Relaxed structures from a DFT study of an adlayer of Cp on Co(0001)

They can include metastable forms and reference structures, such as a clean host or a free molecule. Learned potentials proposed many of the starting structures, and made any amorphous part.

A slab (C5Co100H5, net moment 163.9 μB), relaxed in rev-vdW-DF2 with the first 50 atoms held:
110
Lattice="12.3913 0 0 -6.1956 10.7311 0 0 0 25" pbc="T T F"
Co 0 1.431 6
Co 2.478 1.431 6
Co 4.956 1.431 6
Co 7.435 1.431 6
Co 9.913 1.431 6
Co -1.239 3.577 6
Co 1.239 3.577 6
Co 3.717 3.577 6
Co 6.196 3.577 6
Co 8.674 3.577 6
Co -2.478 5.723 6
Co 0 5.723 6
Co 2.478 5.723 6
Co 4.957 5.723 6
Co 7.435 5.723 6
Co -3.717 7.87 6
Co -1.239 7.87 6
Co 1.239 7.87 6
Co 3.717 7.87 6
Co 6.196 7.87 6
Co -4.957 10.016 6
Co -2.478 10.016 6
Co 0 10.016 6
Co 2.478 10.016 6
Co 4.957 10.016 6
Co 1.239 0.715 8.001
Co 3.717 0.715 8.001
Co 6.196 0.715 8.001
Co 8.674 0.715 8.001
Co 11.152 0.715 8.001
Co 0 2.862 8.001
Co 2.478 2.862 8.001
Co 4.957 2.862 8.001
Co 7.435 2.862 8.001
Co 9.913 2.862 8.001
Co -1.239 5.008 8.001
Co 1.239 5.008 8.001
Co 3.717 5.008 8.001
Co 6.196 5.008 8.001
Co 8.674 5.008 8.001
Co -2.478 7.154 8.001
Co 0 7.154 8.001
Co 2.478 7.154 8.001
Co 4.957 7.154 8.001
Co 7.435 7.154 8.001
Co -3.717 9.3 8.001
Co -1.239 9.3 8.001
Co 1.239 9.3 8.001
Co 3.717 9.3 8.001
Co 6.196 9.3 8.001
Co 4.955 1.433 10.039
Co 7.431 1.434 10.038
Co 9.92 1.435 10.04
Co -1.238 3.571 10.041
Co 1.228 3.568 10.048
Co 3.712 3.575 10.048
Co 6.194 3.579 10.046
Co -2.482 5.725 10.037
Co 0 5.725 10.034
Co 2.48 5.723 10.042
Co 4.957 5.723 10.047
Co 7.433 5.724 10.046
Co -3.72 7.87 10.038
Co -1.238 7.869 10.043
Co 1.241 7.87 10.044
Co 3.719 7.868 10.042
Co 6.195 7.875 10.049
Co -2.474 10.014 10.035
Co 0.002 10.016 10.043
Co 2.478 10.016 10.034
Co 4.96 10.029 10.047
Co 0.002 1.43 10.077
Co 2.463 1.423 10.052
Co 8.676 3.576 10.05
Co -4.957 10.031 10.051
Co 3.739 0.705 11.966
Co 6.194 0.716 11.984
Co 8.646 0.709 11.96
Co 11.116 0.697 12.03
Co -0.001 2.9 12.039
Co 2.487 2.86 11.975
Co 4.959 2.862 11.985
Co 7.431 2.862 11.985
Co 9.905 2.872 11.997
Co -1.244 5.039 11.96
Co 1.245 5.023 11.968
Co 3.719 5.011 11.987
Co 6.196 5.008 11.99
Co 8.672 5.013 11.984
Co -2.479 7.156 11.984
Co 0.002 7.159 11.985
Co 2.478 7.155 11.988
Co 4.955 7.152 11.988
Co 7.436 7.152 11.985
Co -3.694 9.286 11.965
Co -1.232 9.297 11.984
Co 1.237 9.298 11.985
Co 3.708 9.288 11.968
Co 6.205 9.293 11.979
Co 1.275 0.693 12.095
C -1.034 2.079 13.93
C 11.444 0.626 14.016
C 0.31 2.633 14.023
C 0.478 0.282 14.059
C 1.243 1.499 14.069
H 10.471 2.633 14.265
H 10.68 0.021 14.508
H 2.247 1.581 14.489
H 0.524 3.587 14.508
H -5.352 10.066 14.462

A slab (C5Co100H5, net moment 163.9 μB), relaxed in rev-vdW-DF2 with the first 50 atoms held:
110
Lattice="12.3913 0 0 -6.1956 10.7311 0 0 0 25" pbc="T T F"
Co 0 1.431 6
Co 2.478 1.431 6
Co 4.956 1.431 6
Co 7.435 1.431 6
Co 9.913 1.431 6
Co -1.239 3.577 6
Co 1.239 3.577 6
Co 3.717 3.577 6
Co 6.196 3.577 6
Co 8.674 3.577 6
Co -2.478 5.723 6
Co 0 5.723 6
Co 2.478 5.723 6
Co 4.957 5.723 6
Co 7.435 5.723 6
Co -3.717 7.87 6
Co -1.239 7.87 6
Co 1.239 7.87 6
Co 3.717 7.87 6
Co 6.196 7.87 6
Co -4.957 10.016 6
Co -2.478 10.016 6
Co 0 10.016 6
Co 2.478 10.016 6
Co 4.957 10.016 6
Co 1.239 0.715 8.001
Co 3.717 0.715 8.001
Co 6.196 0.715 8.001
Co 8.674 0.715 8.001
Co 11.152 0.715 8.001
Co 0 2.862 8.001
Co 2.478 2.862 8.001
Co 4.957 2.862 8.001
Co 7.435 2.862 8.001
Co 9.913 2.862 8.001
Co -1.239 5.008 8.001
Co 1.239 5.008 8.001
Co 3.717 5.008 8.001
Co 6.196 5.008 8.001
Co 8.674 5.008 8.001
Co -2.478 7.154 8.001
Co 0 7.154 8.001
Co 2.478 7.154 8.001
Co 4.957 7.154 8.001
Co 7.435 7.154 8.001
Co -3.717 9.3 8.001
Co -1.239 9.3 8.001
Co 1.239 9.3 8.001
Co 3.717 9.3 8.001
Co 6.196 9.3 8.001
Co 2.475 1.427 10.044
Co 4.955 1.429 10.045
Co 7.436 1.428 10.043
Co -1.24 3.571 10.034
Co 1.23 3.571 10.041
Co 3.717 3.575 10.044
Co 6.194 3.575 10.044
Co 8.682 3.57 10.042
Co -2.476 5.724 10.042
Co -0.004 5.724 10.042
Co 2.481 5.723 10.039
Co 4.955 5.72 10.045
Co 7.431 5.723 10.037
Co -3.719 7.869 10.043
Co -1.24 7.871 10.043
Co 1.24 7.869 10.043
Co 3.719 7.867 10.039
Co 6.193 7.867 10.038
Co -4.957 10.018 10.043
Co -2.478 10.015 10.043
Co -0.001 10.015 10.043
Co 2.477 10.017 10.042
Co 4.955 10.032 10.044
Co -0.013 1.443 10.071
Co 9.925 1.444 10.073
Co 1.235 0.703 11.985
Co 3.718 0.712 11.984
Co 6.193 0.712 11.984
Co 8.675 0.704 11.984
Co 0.02 2.888 12.034
Co 2.489 2.865 11.969
Co 4.955 2.858 11.989
Co 7.421 2.864 11.968
Co 9.893 2.89 12.039
Co -1.24 5.025 11.99
Co 1.256 5.026 11.963
Co 3.719 5.006 11.987
Co 6.19 5.007 11.986
Co 8.653 5.026 11.961
Co 4.955 7.144 11.986
Co -2.479 7.158 11.983
Co -0.002 7.159 11.984
Co 2.475 7.152 11.987
Co 7.434 7.152 11.985
Co -3.714 9.297 11.981
Co -1.24 9.3 11.988
Co 1.233 9.297 11.982
Co 3.709 9.267 11.964
Co 6.199 9.266 11.962
Co 11.152 0.65 12.083
C -1.265 3.295 13.93
C 10.443 1.042 14.038
C -0.507 1.067 14.036
C 9.956 2.429 14.007
C -0.065 2.466 14.006
H -1.28 4.332 14.285
H 9.855 0.224 14.459
H 0.109 0.266 14.45
H 9.032 2.733 14.503
H 0.845 2.8 14.508

A slab (C5Co100H5, net moment 164.1 μB), relaxed in rev-vdW-DF2 with the first 50 atoms held:
110
Lattice="12.3913 0 0 -6.1956 10.7311 0 0 0 25" pbc="T T F"
Co 0 1.431 6
Co 2.478 1.431 6
Co 4.956 1.431 6
Co 7.435 1.431 6
Co 9.913 1.431 6
Co -1.239 3.577 6
Co 1.239 3.577 6
Co 3.717 3.577 6
Co 6.196 3.577 6
Co 8.674 3.577 6
Co -2.478 5.723 6
Co 0 5.723 6
Co 2.478 5.723 6
Co 4.957 5.723 6
Co 7.435 5.723 6
Co -3.717 7.87 6
Co -1.239 7.87 6
Co 1.239 7.87 6
Co 3.717 7.87 6
Co 6.196 7.87 6
Co -4.957 10.016 6
Co -2.478 10.016 6
Co 0 10.016 6
Co 2.478 10.016 6
Co 4.957 10.016 6
Co 1.239 0.715 8.001
Co 3.717 0.715 8.001
Co 6.196 0.715 8.001
Co 8.674 0.715 8.001
Co 11.152 0.715 8.001
Co 0 2.862 8.001
Co 2.478 2.862 8.001
Co 4.957 2.862 8.001
Co 7.435 2.862 8.001
Co 9.913 2.862 8.001
Co -1.239 5.008 8.001
Co 1.239 5.008 8.001
Co 3.717 5.008 8.001
Co 6.196 5.008 8.001
Co 8.674 5.008 8.001
Co -2.478 7.154 8.001
Co 0 7.154 8.001
Co 2.478 7.154 8.001
Co 4.957 7.154 8.001
Co 7.435 7.154 8.001
Co -3.717 9.3 8.001
Co -1.239 9.3 8.001
Co 1.239 9.3 8.001
Co 3.717 9.3 8.001
Co 6.196 9.3 8.001
Co -0.002 1.432 10.046
Co 2.475 1.431 10.045
Co 4.953 1.429 10.038
Co 7.433 1.431 10.043
Co 9.912 1.432 10.043
Co -1.241 3.577 10.043
Co 1.236 3.58 10.044
Co 3.714 3.588 10.042
Co 6.196 3.581 10.043
Co 8.674 3.577 10.043
Co -2.48 5.725 10.042
Co 0 5.723 10.043
Co 4.95 5.727 10.033
Co 7.432 5.721 10.043
Co -3.718 7.873 10.038
Co -1.242 7.873 10.037
Co 1.253 7.862 10.043
Co 6.183 7.867 10.043
Co -4.959 10.018 10.045
Co -2.483 10.018 10.046
Co -0.004 10.016 10.038
Co 2.478 10.016 10.043
Co 4.952 10.017 10.043
Co 2.493 5.728 10.072
Co 3.719 7.853 10.074
Co 1.234 0.718 11.991
Co 3.712 0.714 11.987
Co 6.193 0.719 11.985
Co 8.671 0.722 11.982
Co 11.148 0.72 11.985
Co 4.959 2.837 11.962
Co -0.007 2.863 11.985
Co 2.471 2.85 11.97
Co 7.437 2.861 11.983
Co 9.911 2.863 11.988
Co -1.247 5.007 11.982
Co 1.227 5.016 11.986
Co 3.731 4.976 12.033
Co 6.208 5.002 11.99
Co 8.676 5.007 11.982
Co -2.484 7.155 11.985
Co -0.035 7.167 11.962
Co 4.987 7.158 12.038
Co 7.456 7.165 11.962
Co -3.719 9.306 11.988
Co -1.25 9.307 11.985
Co 1.212 9.322 11.963
Co 3.706 9.306 11.984
Co 6.201 9.312 11.97
Co 2.419 7.185 12.086
C 4.721 5.872 13.93
C 3.406 5.245 14.006
C 2.412 6.327 14.035
C 4.555 7.319 14.009
C 3.109 7.588 14.042
H 5.629 5.368 14.283
H 1.41 6.19 14.448
H 3.241 4.288 14.505
H 5.278 7.966 14.508
H 2.693 8.504 14.465

A slab (C5Co100H5, net moment 164.1 μB), relaxed in rev-vdW-DF2 with the first 50 atoms held:
110
Lattice="12.3913 0 0 -6.1956 10.7311 0 0 0 25" pbc="T T F"
Co 0 1.431 6
Co 2.478 1.431 6
Co 4.956 1.431 6
Co 7.435 1.431 6
Co 9.913 1.431 6
Co -1.239 3.577 6
Co 1.239 3.577 6
Co 3.717 3.577 6
Co 6.196 3.577 6
Co 8.674 3.577 6
Co -2.478 5.723 6
Co 0 5.723 6
Co 2.478 5.723 6
Co 4.957 5.723 6
Co 7.435 5.723 6
Co -3.717 7.87 6
Co -1.239 7.87 6
Co 1.239 7.87 6
Co 3.717 7.87 6
Co 6.196 7.87 6
Co -4.957 10.016 6
Co -2.478 10.016 6
Co 0 10.016 6
Co 2.478 10.016 6
Co 4.957 10.016 6
Co 1.239 0.715 8.001
Co 3.717 0.715 8.001
Co 6.196 0.715 8.001
Co 8.674 0.715 8.001
Co 11.152 0.715 8.001
Co 0 2.862 8.001
Co 2.478 2.862 8.001
Co 4.957 2.862 8.001
Co 7.435 2.862 8.001
Co 9.913 2.862 8.001
Co -1.239 5.008 8.001
Co 1.239 5.008 8.001
Co 3.717 5.008 8.001
Co 6.196 5.008 8.001
Co 8.674 5.008 8.001
Co -2.478 7.154 8.001
Co 0 7.154 8.001
Co 2.478 7.154 8.001
Co 4.957 7.154 8.001
Co 7.435 7.154 8.001
Co -3.717 9.3 8.001
Co -1.239 9.3 8.001
Co 1.239 9.3 8.001
Co 3.717 9.3 8.001
Co 6.196 9.3 8.001
Co 0 1.431 10.043
Co 4.95 1.435 10.034
Co 7.432 1.429 10.043
Co 9.912 1.433 10.042
Co -1.242 3.581 10.037
Co 1.253 3.569 10.043
Co 6.184 3.575 10.042
Co 8.674 3.581 10.038
Co -2.482 5.726 10.046
Co -0.004 5.724 10.038
Co 2.478 5.724 10.043
Co 4.952 5.725 10.044
Co 7.432 5.726 10.045
Co -3.72 7.871 10.045
Co -1.242 7.869 10.039
Co 1.238 7.87 10.043
Co 3.716 7.871 10.043
Co 6.194 7.871 10.046
Co -4.96 10.019 10.044
Co -2.482 10.028 10.042
Co 0.001 10.02 10.043
Co 2.479 10.016 10.043
Co 4.955 10.016 10.044
Co 2.493 1.436 10.072
Co 3.719 3.561 10.074
Co 1.227 0.724 11.986
Co 3.732 0.687 12.034
Co 6.21 0.711 11.99
Co 8.676 0.715 11.982
Co 11.145 0.715 11.982
Co -0.035 2.875 11.962
Co 4.99 2.868 12.037
Co 7.458 2.873 11.961
Co 9.908 2.863 11.984
Co -1.25 5.015 11.985
Co 1.212 5.03 11.963
Co 3.706 5.013 11.985
Co 6.202 5.021 11.97
Co 8.673 5.014 11.987
Co -2.483 7.154 11.988
Co -0.003 7.158 11.985
Co 2.476 7.161 11.982
Co 4.952 7.159 11.985
Co 7.43 7.158 11.991
Co -3.724 9.29 11.97
Co -1.237 9.278 11.963
Co 1.241 9.3 11.983
Co 3.715 9.302 11.988
Co 6.189 9.302 11.986
Co 2.419 2.893 12.086
C 4.738 1.608 13.931
C 3.428 0.969 14.009
C 2.425 2.042 14.037
C 4.558 3.053 14.006
C 3.11 3.309 14.04
H 5.65 1.113 14.284
H 3.273 0.013 14.512
H 1.424 1.896 14.45
H 5.276 3.71 14.501
H 2.686 4.222 14.463

A slab (C10Co100H10, net moment 162.2 μB), relaxed in rev-vdW-DF2 with the first 50 atoms held:
120
Lattice="12.3913 0 0 -6.1956 10.7311 0 0 0 25" pbc="T T F"
Co 0 1.431 6
Co 2.478 1.431 6
Co 4.956 1.431 6
Co 7.435 1.431 6
Co 9.913 1.431 6
Co -1.239 3.577 6
Co 1.239 3.577 6
Co 3.717 3.577 6
Co 6.196 3.577 6
Co 8.674 3.577 6
Co -2.478 5.723 6
Co 0 5.723 6
Co 2.478 5.723 6
Co 4.957 5.723 6
Co 7.435 5.723 6
Co -3.717 7.87 6
Co -1.239 7.87 6
Co 1.239 7.87 6
Co 3.717 7.87 6
Co 6.196 7.87 6
Co -4.957 10.016 6
Co -2.478 10.016 6
Co 0 10.016 6
Co 2.478 10.016 6
Co 4.957 10.016 6
Co 1.239 0.715 8.001
Co 3.717 0.715 8.001
Co 6.196 0.715 8.001
Co 8.674 0.715 8.001
Co 11.152 0.715 8.001
Co 0 2.862 8.001
Co 2.478 2.862 8.001
Co 4.957 2.862 8.001
Co 7.435 2.862 8.001
Co 9.913 2.862 8.001
Co -1.239 5.008 8.001
Co 1.239 5.008 8.001
Co 3.717 5.008 8.001
Co 6.196 5.008 8.001
Co 8.674 5.008 8.001
Co -2.478 7.154 8.001
Co 0 7.154 8.001
Co 2.478 7.154 8.001
Co 4.957 7.154 8.001
Co 7.435 7.154 8.001
Co -3.717 9.3 8.001
Co -1.239 9.3 8.001
Co 1.239 9.3 8.001
Co 3.717 9.3 8.001
Co 6.196 9.3 8.001
Co 2.464 1.427 10.034
Co 4.963 1.437 10.035
Co 7.428 1.439 10.037
Co 9.927 1.428 10.034
Co -1.227 3.574 10.043
Co 1.225 3.575 10.043
Co 3.723 3.573 10.046
Co 8.664 3.571 10.049
Co -2.484 5.722 10.038
Co 0 5.731 10.033
Co 2.485 5.723 10.04
Co 4.97 5.716 10.049
Co 7.419 5.716 10.05
Co -3.717 7.865 10.03
Co -1.238 7.871 10.043
Co 1.24 7.872 10.043
Co 3.718 7.866 10.03
Co 6.196 7.879 10.036
Co -4.96 10.025 10.037
Co -2.475 10.01 10.024
Co 0.001 10.021 10.048
Co 2.477 10.012 10.024
Co 4.962 10.025 10.037
Co 0.001 1.436 10.074
Co 6.196 3.581 10.074
Co 3.709 0.691 11.934
Co 8.681 0.694 11.936
Co 2.461 2.876 11.949
Co 1.268 0.699 12.035
Co 6.196 0.707 11.999
Co 11.123 0.704 12.031
Co 4.92 2.842 12.021
Co 7.463 2.847 12.035
Co 9.927 2.878 11.951
Co -1.237 5.043 11.962
Co 1.239 5.043 11.962
Co 3.72 5.029 11.974
Co 8.675 5.028 11.969
Co -2.477 7.16 11.982
Co 0 7.169 11.986
Co 2.478 7.162 11.982
Co 4.954 7.183 11.962
Co 7.439 7.179 11.964
Co -3.697 9.28 11.957
Co -1.237 9.299 11.982
Co 1.238 9.301 11.982
Co 3.7 9.283 11.958
Co 6.198 9.299 11.989
Co 0 2.916 12.094
Co 6.194 5.055 12.098
C 0.054 0.253 13.921
C 6.202 2.351 13.911
C 1.222 1.121 14.013
C 11.242 1.077 14.012
C 4.994 3.166 14.003
C 7.364 3.226 14.017
C -0.71 2.476 14.059
C 0.73 2.505 14.058
C 5.424 4.568 14.056
C 6.862 4.606 14.07
H 6.225 1.305 14.246
H 6.267 9.942 14.264
H 10.337 0.728 14.514
H 2.147 0.808 14.501
H 4.088 2.815 14.504
H 8.284 2.92 14.52
H -1.324 3.279 14.471
H 1.312 3.329 14.473
H 4.794 5.363 14.459
H 7.442 5.428 14.492

A slab (C10Co100H10, net moment 162.4 μB), relaxed in rev-vdW-DF2 with the first 50 atoms held:
120
Lattice="12.3913 0 0 -6.1956 10.7311 0 0 0 25" pbc="T T F"
Co 0 1.431 6
Co 2.478 1.431 6
Co 4.956 1.431 6
Co 7.435 1.431 6
Co 9.913 1.431 6
Co -1.239 3.577 6
Co 1.239 3.577 6
Co 3.717 3.577 6
Co 6.196 3.577 6
Co 8.674 3.577 6
Co -2.478 5.723 6
Co 0 5.723 6
Co 2.478 5.723 6
Co 4.957 5.723 6
Co 7.435 5.723 6
Co -3.717 7.87 6
Co -1.239 7.87 6
Co 1.239 7.87 6
Co 3.717 7.87 6
Co 6.196 7.87 6
Co -4.957 10.016 6
Co -2.478 10.016 6
Co 0 10.016 6
Co 2.478 10.016 6
Co 4.957 10.016 6
Co 1.239 0.715 8.001
Co 3.717 0.715 8.001
Co 6.196 0.715 8.001
Co 8.674 0.715 8.001
Co 11.152 0.715 8.001
Co 0 2.862 8.001
Co 2.478 2.862 8.001
Co 4.957 2.862 8.001
Co 7.435 2.862 8.001
Co 9.913 2.862 8.001
Co -1.239 5.008 8.001
Co 1.239 5.008 8.001
Co 3.717 5.008 8.001
Co 6.196 5.008 8.001
Co 8.674 5.008 8.001
Co -2.478 7.154 8.001
Co 0 7.154 8.001
Co 2.478 7.154 8.001
Co 4.957 7.154 8.001
Co 7.435 7.154 8.001
Co -3.717 9.3 8.001
Co -1.239 9.3 8.001
Co 1.239 9.3 8.001
Co 3.717 9.3 8.001
Co 6.196 9.3 8.001
Co -0.001 1.422 10.034
Co 2.473 1.422 10.037
Co 9.921 1.419 10.041
Co -1.236 3.575 10.039
Co 1.235 3.575 10.039
Co 3.73 3.57 10.035
Co 6.196 3.567 10.03
Co 8.661 3.568 10.034
Co -2.476 5.721 10.034
Co 0.001 5.72 10.042
Co 2.477 5.721 10.034
Co 4.961 5.721 10.034
Co 7.431 5.72 10.031
Co -3.715 7.869 10.038
Co -1.236 7.865 10.035
Co 1.237 7.865 10.034
Co 3.717 7.869 10.037
Co 6.196 7.888 10.039
Co -2.48 10.012 10.038
Co 0 10.03 10.04
Co 2.48 10.013 10.037
Co 4.97 1.441 10.07
Co 7.423 1.44 10.069
Co -4.967 10.027 10.063
Co 4.972 10.026 10.072
Co 2.483 2.884 11.943
Co 9.904 2.883 11.942
Co 1.264 0.741 12.023
Co 3.734 0.705 11.96
Co 8.657 0.704 11.96
Co 11.131 0.738 12.04
Co -0.004 2.876 11.993
Co 4.939 2.889 12.037
Co 7.451 2.884 12.035
Co -1.236 5.01 11.981
Co 1.235 5.01 11.982
Co 3.697 5.025 11.961
Co 6.195 5.013 11.984
Co 8.693 5.023 11.96
Co -2.476 7.145 11.98
Co 0.001 7.141 11.986
Co 2.476 7.147 11.98
Co 4.951 7.128 11.958
Co 7.439 7.121 11.955
Co -3.722 9.279 11.978
Co -1.245 9.259 11.958
Co 1.243 9.259 11.957
Co 3.723 9.286 11.973
Co 6.195 0.64 12.087
Co 6.205 9.236 12.085
C -0.083 1.157 13.924
C 6.175 3.271 13.927
C 11.186 0.231 14.005
C 1.162 0.393 13.998
C 5.466 1.025 14.031
C 6.909 1.033 14.034
C 4.993 2.417 14.002
C 7.367 2.429 14.004
C 5.55 9.601 14.041
C -5.403 9.704 14.025
H -0.148 2.193 14.278
H 6.171 4.306 14.286
H -4.739 8.933 14.424
H 4.874 0.209 14.452
H 7.508 0.223 14.455
H 10.25 0.486 14.508
H 2.045 0.773 14.516
H 4.078 2.736 14.505
H 8.277 2.758 14.511
H 5.012 8.756 14.473

A slab (C10Co100H10, net moment 162.4 μB), relaxed in rev-vdW-DF2 with the first 50 atoms held:
120
Lattice="12.3913 0 0 -6.1956 10.7311 0 0 0 25" pbc="T T F"
Co 0 1.431 6
Co 2.478 1.431 6
Co 4.956 1.431 6
Co 7.435 1.431 6
Co 9.913 1.431 6
Co -1.239 3.577 6
Co 1.239 3.577 6
Co 3.717 3.577 6
Co 6.196 3.577 6
Co 8.674 3.577 6
Co -2.478 5.723 6
Co 0 5.723 6
Co 2.478 5.723 6
Co 4.957 5.723 6
Co 7.435 5.723 6
Co -3.717 7.87 6
Co -1.239 7.87 6
Co 1.239 7.87 6
Co 3.717 7.87 6
Co 6.196 7.87 6
Co -4.957 10.016 6
Co -2.478 10.016 6
Co 0 10.016 6
Co 2.478 10.016 6
Co 4.957 10.016 6
Co 1.239 0.715 8.001
Co 3.717 0.715 8.001
Co 6.196 0.715 8.001
Co 8.674 0.715 8.001
Co 11.152 0.715 8.001
Co 0 2.862 8.001
Co 2.478 2.862 8.001
Co 4.957 2.862 8.001
Co 7.435 2.862 8.001
Co 9.913 2.862 8.001
Co -1.239 5.008 8.001
Co 1.239 5.008 8.001
Co 3.717 5.008 8.001
Co 6.196 5.008 8.001
Co 8.674 5.008 8.001
Co -2.478 7.154 8.001
Co 0 7.154 8.001
Co 2.478 7.154 8.001
Co 4.957 7.154 8.001
Co 7.435 7.154 8.001
Co -3.717 9.3 8.001
Co -1.239 9.3 8.001
Co 1.239 9.3 8.001
Co 3.717 9.3 8.001
Co 6.196 9.3 8.001
Co 2.467 1.424 10.043
Co 9.924 1.423 10.043
Co -1.225 3.569 10.046
Co 1.227 3.57 10.046
Co 3.722 3.567 10.046
Co 6.195 3.572 10.031
Co 8.671 3.569 10.044
Co -2.475 5.723 10.029
Co 0.001 5.726 10.032
Co 2.478 5.722 10.029
Co 4.961 5.722 10.041
Co 7.431 5.723 10.042
Co -3.716 7.865 10.033
Co -1.237 7.87 10.036
Co 1.239 7.869 10.034
Co 3.719 7.865 10.034
Co 6.196 7.875 10.047
Co -4.962 10.021 10.037
Co -2.477 10.015 10.028
Co 0 10.034 10.041
Co 2.479 10.016 10.029
Co 4.964 10.021 10.037
Co 0.001 1.432 10.076
Co 4.97 1.445 10.07
Co 7.424 1.445 10.066
Co 1.273 0.692 12.03
Co 3.736 0.703 11.957
Co 8.657 0.699 11.959
Co 11.121 0.696 12.032
Co 2.465 2.879 11.955
Co 4.938 2.891 12.04
Co 7.456 2.893 12.028
Co 9.927 2.879 11.953
Co -1.236 5.036 11.962
Co 1.239 5.038 11.962
Co 3.7 5.032 11.959
Co 6.195 5.027 11.99
Co 8.692 5.034 11.959
Co -2.478 7.153 11.984
Co 0 7.154 11.983
Co 2.48 7.153 11.983
Co 4.955 7.156 11.98
Co 7.437 7.158 11.981
Co -3.7 9.276 11.951
Co -1.242 9.269 11.96
Co 1.242 9.265 11.957
Co 3.702 9.276 11.953
Co 6.195 9.289 11.997
Co 6.202 0.651 12.088
Co 0.003 2.907 12.098
C 0.017 0.223 13.913
C 6.163 3.292 13.923
C 5.515 1.027 14.04
C 1.206 1.063 14.009
C 6.957 1.075 14.031
C 11.225 1.074 14.012
C 5.005 2.406 14.004
C 7.378 2.481 14.001
C -0.694 2.463 14.064
C 0.746 2.457 14.058
H 6.133 4.328 14.28
H 6.208 9.91 14.252
H 7.582 0.28 14.442
H 4.949 0.198 14.467
H 2.118 0.727 14.508
H 10.315 0.745 14.519
H 4.084 2.701 14.513
H 8.276 2.835 14.512
H -1.287 3.277 14.484
H 1.349 3.267 14.472

A slab (C10Co100H10, net moment 162.4 μB), relaxed in rev-vdW-DF2 with the first 50 atoms held:
120
Lattice="12.3913 0 0 -6.1956 10.7311 0 0 0 25" pbc="T T F"
Co 0 1.431 6
Co 2.478 1.431 6
Co 4.956 1.431 6
Co 7.435 1.431 6
Co 9.913 1.431 6
Co -1.239 3.577 6
Co 1.239 3.577 6
Co 3.717 3.577 6
Co 6.196 3.577 6
Co 8.674 3.577 6
Co -2.478 5.723 6
Co 0 5.723 6
Co 2.478 5.723 6
Co 4.957 5.723 6
Co 7.435 5.723 6
Co -3.717 7.87 6
Co -1.239 7.87 6
Co 1.239 7.87 6
Co 3.717 7.87 6
Co 6.196 7.87 6
Co -4.957 10.016 6
Co -2.478 10.016 6
Co 0 10.016 6
Co 2.478 10.016 6
Co 4.957 10.016 6
Co 1.239 0.715 8.001
Co 3.717 0.715 8.001
Co 6.196 0.715 8.001
Co 8.674 0.715 8.001
Co 11.152 0.715 8.001
Co 0 2.862 8.001
Co 2.478 2.862 8.001
Co 4.957 2.862 8.001
Co 7.435 2.862 8.001
Co 9.913 2.862 8.001
Co -1.239 5.008 8.001
Co 1.239 5.008 8.001
Co 3.717 5.008 8.001
Co 6.196 5.008 8.001
Co 8.674 5.008 8.001
Co -2.478 7.154 8.001
Co 0 7.154 8.001
Co 2.478 7.154 8.001
Co 4.957 7.154 8.001
Co 7.435 7.154 8.001
Co -3.717 9.3 8.001
Co -1.239 9.3 8.001
Co 1.239 9.3 8.001
Co 3.717 9.3 8.001
Co 6.196 9.3 8.001
Co 2.466 1.42 10.04
Co 9.922 1.423 10.039
Co -1.234 3.575 10.04
Co 1.238 3.574 10.039
Co 3.732 3.569 10.035
Co 6.198 3.573 10.031
Co 8.668 3.573 10.038
Co -2.473 5.724 10.036
Co 0.001 5.72 10.041
Co 2.478 5.721 10.033
Co 4.962 5.721 10.033
Co 7.435 5.724 10.039
Co -3.713 7.871 10.039
Co -1.235 7.866 10.036
Co 1.236 7.865 10.033
Co 3.715 7.871 10.037
Co 6.198 7.883 10.037
Co -2.478 10.015 10.036
Co 0 10.033 10.039
Co 2.48 10.014 10.036
Co 4.964 10.018 10.03
Co -0.005 1.412 10.072
Co 4.972 1.446 10.065
Co 7.424 1.447 10.059
Co -4.973 10.02 10.066
Co 2.493 2.889 11.942
Co 9.917 2.876 11.947
Co 3.756 0.716 11.951
Co 8.643 0.708 11.956
Co 11.118 0.715 12.034
Co 0.013 2.862 11.987
Co 4.946 2.893 12.043
Co 7.458 2.897 12.028
Co -1.232 5.009 11.982
Co 1.238 5.012 11.979
Co 3.7 5.029 11.96
Co 6.197 5.024 11.986
Co 8.696 5.031 11.963
Co 0 7.141 11.986
Co 2.476 7.148 11.981
Co 4.952 7.136 11.957
Co 7.438 7.148 11.963
Co -2.476 7.152 11.984
Co -3.71 9.303 11.974
Co -1.239 9.264 11.957
Co 1.241 9.258 11.955
Co 3.708 9.287 11.977
Co 6.185 9.272 12.037
Co 6.205 0.648 12.083
Co 1.3 0.745 12.078
C 6.143 3.282 13.928
C 5.188 10.214 13.928
C 11.552 0.93 13.998
C 5.538 1.004 14.034
C 6.98 1.081 14.021
C 0.608 1.198 14.025
C 5.003 2.375 14.004
C 7.373 2.495 13.999
C 6.504 9.584 14.004
C -4.892 10.665 14.03
H 6.094 4.315 14.288
H 4.284 9.708 14.285
H 7.622 0.298 14.432
H 1.021 2.117 14.447
H 4.992 0.166 14.471
H 10.835 1.584 14.499
H 4.073 2.65 14.507
H 8.265 2.863 14.51
H 6.667 8.633 14.514
H -3.895 10.526 14.453
